Relaxed structures: Pnma Ir2Si(010) on Fm-3m TiN(100)

2 cells of Ir2Si(010) on 9 of TiN(100), with [101] along [011]; the film is strained by +3.8% and −3.5% in the plane and +0.2% along its normal. The learned potential PET-MAD placed the film on the substrate, for up to three pairs of terminations. DFT then relaxed up to 6 Å on each side of the interface, with the rest of the substrate held and the rest of the film rigid, and the same atoms of each slab alone.

The interface (48 Ir, 54 N, 24 Si and 54 Ti atoms), relaxed in r2SCAN+rVV10:
180
Lattice="-8.9787 0 0 -2.9929 -8.9787 0 0 0 38.4" pbc="T T F"
N -8.977 -5.986 7.679
N -5.984 -5.986 7.679
N -2.992 -5.986 7.679
N -8.977 -2.993 7.679
N -5.984 -2.993 7.679
N -2.992 -2.993 7.679
N -8.977 0 7.679
N -5.984 0 7.679
N -2.991 0 7.679
Ti -10.475 -7.485 7.862
Ti -7.482 -7.485 7.862
Ti -4.489 -7.485 7.862
Ti -7.482 -4.492 7.862
Ti -4.489 -4.492 7.862
Ti -1.496 -4.492 7.862
Ti -7.482 -1.499 7.862
Ti -4.489 -1.499 7.862
Ti -1.496 -1.499 7.862
N -10.475 -7.484 9.843
N -7.482 -7.484 9.843
N -4.49 -7.484 9.843
N -7.482 -4.491 9.843
N -4.49 -4.491 9.843
N -1.497 -4.491 9.843
N -7.483 -1.498 9.843
N -4.49 -1.498 9.843
N -1.497 -1.498 9.843
Ti -8.981 -5.988 9.863
Ti -5.988 -5.988 9.863
Ti -2.995 -5.988 9.863
Ti -8.981 -2.995 9.863
Ti -5.988 -2.995 9.863
Ti -2.995 -2.995 9.863
Ti -5.988 -0.002 9.863
Ti -2.995 -0.002 9.863
Ti -0.002 -0.002 9.863
Ti -10.478 -7.482 11.943
Ti -7.485 -7.482 11.943
Ti -4.492 -7.482 11.943
Ti -7.485 -4.49 11.943
Ti -4.492 -4.49 11.943
Ti -1.499 -4.49 11.943
Ti -7.485 -1.497 11.943
Ti -4.492 -1.497 11.943
Ti -1.499 -1.497 11.943
N -8.979 -5.987 11.972
N -5.986 -5.987 11.972
N -2.993 -5.987 11.972
N -8.979 -2.994 11.972
N -5.986 -2.994 11.972
N -2.993 -2.994 11.972
N -5.986 -0.001 11.972
N -2.993 -0.001 11.972
N -0.001 -0.001 11.972
N -10.477 -7.486 14.042
N -7.48 -7.482 14.039
N -7.481 -4.49 14.041
N -1.5 -4.491 14.037
Ti -8.97 -8.969 14.086
N -4.487 -7.482 14.085
Ti -8.981 -5.99 14.062
Ti -5.998 -6 14.07
Ti -2.985 -5.979 14.074
N -4.491 -4.491 14.079
Ti -8.989 -2.998 14.095
Ti -5.977 -2.991 14.088
Ti -2.988 -2.981 14.083
N -7.481 -1.497 14.074
N -4.49 -1.498 14.078
N -1.496 -1.494 14.075
Ti -2.994 -0.009 14.087
Ti -0.003 -0.006 14.098
Ti -1.51 -4.491 16.139
Ti -10.471 -7.489 16.151
Ti -7.476 -7.491 16.155
Ti -4.486 -7.462 16.204
N -8.976 -5.988 16.192
N -5.986 -5.988 16.241
N -2.988 -5.986 16.214
Ti -7.474 -4.51 16.155
Ti -4.494 -4.498 16.189
N -8.98 -2.994 16.197
N -5.988 -2.997 16.244
Ti -7.459 -1.504 16.166
Ti -4.487 -1.506 16.185
Ti -1.506 -1.48 16.187
N -5.982 -0.005 16.233
N -2.992 -2.985 16.252
N -8.973 -0.011 16.255
N -2.987 -0.004 16.25
N -10.47 -7.464 18.187
N -7.478 -7.492 18.173
N -7.491 -4.504 18.166
N -1.51 -4.478 18.165
Ti -9.019 -3.037 18.248
N -4.467 -7.46 18.258
N -4.473 -4.5 18.255
N -7.472 -1.529 18.322
N -4.498 -1.522 18.334
Ti -11.906 -8.971 18.37
Ti -5.97 -8.976 18.393
Ti -8.954 -8.915 18.366
Ti -2.901 -5.957 18.372
Ti -6.002 -3.011 18.368
Ti -2.993 -3.017 18.429
N -1.508 -1.476 18.369
Ti -9.011 -5.97 18.451
Ti -6.113 -5.979 18.464
Ir -4.396 -7.29 20.28
Ir -4.501 -4.547 20.298
Ir -7.628 -2.049 20.385
Ir -4.504 -1.087 20.421
Ir -1.683 -1.901 20.52
Ir -9.742 -8.416 20.793
Si -6.615 -7.902 20.816
Si -6.733 -4.221 20.816
Si -9.438 -3.94 20.811
Ir -8.169 -6.117 20.906
Ir -1.963 -5.876 20.903
Si -0.075 -0.07 21.017
Ir -5.923 -6.048 22.52
Si -3.353 -1.903 22.486
Ir -5.109 -8.773 22.615
Si -3.628 -5.466 22.599
Ir -5.436 -3.122 22.618
Si -6.632 -1.07 22.631
Ir -7.826 -8.44 22.785
Ir -1.869 -3.735 22.758
Ir -8.997 -1.605 22.809
Ir -2.566 -7.698 22.882
Si -9.404 -6.569 22.858
Ir -8.09 -4.236 22.887
Ir -9.761 -8.567 24.744
Si -6.375 -8.158 24.698
Ir -4.361 -6.829 24.733
Ir -10.675 -5.777 24.72
Si -6.147 -4.567 24.651
Ir -3.805 -4.021 24.669
Ir -7.284 -2.41 24.728
Ir -1.996 -1.681 24.683
Ir -4.695 -1.381 24.71
Ir -7.898 -6.28 24.762
Si -9.461 -3.555 24.759
Si -0.224 -0.023 24.782
Ir -5.09 -8.719 26.723
Ir -7.826 -8.344 26.709
Ir -11.475 -7.658 26.712
Si -9.374 -6.418 26.704
Ir -6.021 -6.038 26.728
Si -3.657 -5.51 26.703
Ir -8.083 -4.229 26.723
Ir -1.84 -3.855 26.709
Ir -5.489 -3.169 26.712
Si -3.388 -1.929 26.704
Ir -9.014 -1.549 26.728
Si -6.65 -1.021 26.703
Ir -9.741 -8.5 28.671
Si -6.463 -8.125 28.731
Ir -4.298 -6.845 28.681
Ir -7.992 -6.227 28.658
Ir -10.709 -5.848 28.703
Si -6.157 -4.528 28.736
Ir -3.755 -4.011 28.671
Si -9.456 -3.636 28.731
Ir -7.291 -2.355 28.681
Ir -2.006 -1.738 28.658
Ir -4.723 -1.359 28.703
Si -0.171 -0.038 28.736
Ir -5.137 -8.707 30.595
Ir -7.9 -8.276 30.647
Ir -11.437 -7.663 30.639
Ir -6.023 -6 30.635
Ir -8.13 -4.218 30.595
Ir -1.914 -3.786 30.647
Ir -5.451 -3.174 30.639
Ir -9.016 -1.511 30.635
Si -3.681 -5.531 30.712
Si -6.674 -1.042 30.712
Si -9.313 -6.301 30.752
Si -3.328 -1.812 30.752

The strained slab of Pnma Ir2Si(010) alone (48 Ir and 24 Si atoms), relaxed in r2SCAN+rVV10:
72
Lattice="-8.9787 0 0 -2.9929 -8.9787 0 0 0 24" pbc="T T F"
Si -6.417 -8.3 6.943
Si -9.41 -3.811 6.943
Si -6.042 -4.53 7.014
Si -0.057 -0.041 7.014
Ir -9.674 -8.603 7.068
Ir -4.286 -6.918 7.07
Ir -7.79 -6.327 7.082
Ir -10.553 -5.901 7.104
Ir -3.688 -4.113 7.068
Ir -7.279 -2.428 7.07
Ir -1.804 -1.838 7.082
Ir -4.567 -1.411 7.104
Ir -5.031 -8.746 8.966
Si -9.269 -6.481 8.986
Ir -5.954 -6.067 9.047
Si -3.541 -5.566 8.973
Ir -8.024 -4.257 8.966
Si -3.284 -1.992 8.986
Ir -8.947 -1.578 9.047
Si -6.534 -1.077 8.973
Ir -7.737 -8.352 9.053
Ir -11.413 -7.726 9.053
Ir -1.751 -3.863 9.053
Ir -5.427 -3.237 9.052
Ir -9.696 -8.546 10.988
Si -6.332 -8.136 10.998
Ir -4.245 -6.912 11.015
Ir -7.87 -6.229 10.993
Ir -10.598 -5.839 10.991
Si -6.091 -4.557 11.015
Ir -3.71 -4.057 10.988
Si -9.325 -3.646 10.998
Ir -7.238 -2.423 11.015
Ir -1.884 -1.739 10.993
Ir -4.612 -1.35 10.991
Si -0.105 -0.068 11.015
Ir -5.009 -8.743 13.003
Ir -7.744 -8.368 12.99
Ir -11.393 -7.683 12.992
Si -9.292 -6.443 12.985
Ir -5.939 -6.063 13.008
Si -3.576 -5.534 12.983
Ir -8.002 -4.254 13.003
Ir -1.759 -3.879 12.99
Ir -5.408 -3.193 12.992
Si -3.306 -1.954 12.985
Ir -8.932 -1.573 13.008
Si -6.569 -1.045 12.983
Ir -7.911 -6.252 14.938
Ir -1.925 -1.762 14.938
Ir -9.659 -8.525 14.951
Si -6.381 -8.15 15.011
Ir -4.217 -6.869 14.961
Ir -10.627 -5.873 14.984
Si -6.075 -4.552 15.016
Ir -3.673 -4.035 14.951
Si -9.374 -3.66 15.011
Ir -7.21 -2.38 14.961
Ir -4.641 -1.383 14.984
Si -0.09 -0.063 15.016
Ir -5.056 -8.732 16.875
Ir -7.819 -8.3 16.927
Ir -11.355 -7.688 16.919
Ir -5.942 -6.025 16.915
Ir -8.049 -4.242 16.875
Ir -1.833 -3.811 16.927
Ir -5.37 -3.198 16.919
Ir -8.935 -1.536 16.915
Si -9.232 -6.325 17.032
Si -3.6 -5.555 16.993
Si -3.246 -1.836 17.032
Si -6.593 -1.066 16.993
